Relaxed crystal structures

Au4In3Sn (Pmm2), relaxed in r2SCAN:
{"group": "Pmm2", "cell": {"a": 3.776, "b": 4.227, "c": 10.675}, "sites": [["Au", "1a", 0, 0, 0], ["Au", "1b", 0, 0.5, 0.1879], ["Au", "1c", 0.5, 0, 0.5031], ["Au", "1d", 0.5, 0.5, 0.6869], ["In", "1a", 0, 0, 0.7355], ["In", "1b", 0, 0.5, 0.4501], ["In", "1c", 0.5, 0, 0.2406], ["Sn", "1d", 0.5, 0.5, 0.9489]]}

AuCdSn (F-43m), relaxed in r2SCAN:
{"group": "F-43m", "cell": {"a": 6.552}, "sites": [["Cd", "4a", 0, 0, 0], ["Sn", "4b", 0.5, 0.5, 0.5], ["Au", "4c", 0.25, 0.25, 0.25]]}

AuSn2 (Fm-3m), relaxed in r2SCAN:
{"group": "Fm-3m", "cell": {"a": 6.724}, "sites": [["Au", "4a", 0, 0, 0], ["Sn", "8c", 0.25, 0.25, 0.25]]}

MgAu2Sn3 (Pn-3m), relaxed in r2SCAN:
{"group": "Pn-3m", "origin": 1, "cell": {"a": 6.577}, "sites": [["Mg", "2a", 0, 0, 0], ["Au", "4b", 0.25, 0.25, 0.25], ["Sn", "6d", 0, 0.5, 0.5]]}

Au2HgIn3 (Pn-3m), relaxed in r2SCAN:
{"group": "Pn-3m", "origin": 1, "cell": {"a": 6.567}, "sites": [["Hg", "2a", 0, 0, 0], ["Au", "4b", 0.25, 0.25, 0.25], ["In", "6d", 0, 0.5, 0.5]]}
